Computed properties of Cs2SF2Br4 (I4/mmm)

This crystal was built from K2SeCl2Br4 (I4/m; itself a constructed crystal) by replacing K by Cs, then replacing Se by S, then replacing Cl by F.

We optimised the atoms and lattice with plane-wave HSE06 in VASP, keeping the symmetry. For comparison we relaxed it with r2SCAN (VASP) and the machine-learned potential PET-MAD-S 1.6.

Computing times, on virtual CPUs of a shared Intel Xeon server
Method | k-points | One run
HSE06 (VASP) | 2×2×2 | not given
r2SCAN (VASP) | 5×5×5 | not given
TASK (GPAW) | 5×5×5 | 5.9 min on 4 CPUs
DD-r2SCANH (VASP) | 3×3×3 | not given
PET-MAD-S 1.6 | n/a | under 1 s on 1 CPU
One run is the wall time to compute the 9-atom cell from scratch, at fixed geometry with those k-points, plus any analysis of its bands, orbitals and charges, which differs between methods. One run of DD-r2SCANH (VASP) leaves out the run for its permittivity. Semilocal runs correct the energies, forces and stresses of HSE06 (VASP) for a coarse k-mesh, and a single run's time leaves them out.

A machine-learned potential finds that this structure, once disturbed, distorts and gains at least 6 meV per atom. The formation energy's elemental references include the Br2 molecule and the S8 molecule. The HSE06 k-mesh is coarse, which can put its gap about 0.05 eV off.

Property | Method and value
Band gap (eV) | HSE06 gives 2.35, r2SCAN gives 1.66
Formation energy (eV/atom) | HSE06 gives −1.286, r2SCAN gives −1.451, PET-MAD-S 1.6 gives −1.464
Volume per atom (Å³) | HSE06 gives 33.64, r2SCAN gives 32.33, PET-MAD-S 1.6 gives 31.98
Harmonic-mean electron mass (m_e) | HSE06 gives 0.727, r2SCAN gives 0.669

In HSE06 the gap is indirect; the conduction edge is mainly S p and Br p. TASK in the program GPAW disagrees on the harmonic-mean electron mass, giving 1.072 m_e. The hybrid DD-r2SCANH in the program VASP disagrees on the band gap, giving 3.32 eV.

At 0 K, PBEsol in the program GPAW finds a vibration that is very soft or unstable.

The crystal is tetragonal (I4/mmm). Its primitive cell in extended XYZ format, in Å:
9
Lattice="-3.7847 3.7847 5.2842 3.7847 -3.7847 5.2842 3.7847 3.7847 -5.2842" pbc="T T T"
F 0 0 1.775
F 0 0 8.794
Cs 0 3.785 2.642
Cs 3.785 0 2.642
S 0 0 0
Br 1.776 1.776 0
Br 2.009 2.009 5.284
Br 2.009 -2.009 5.284
Br -2.009 2.009 5.284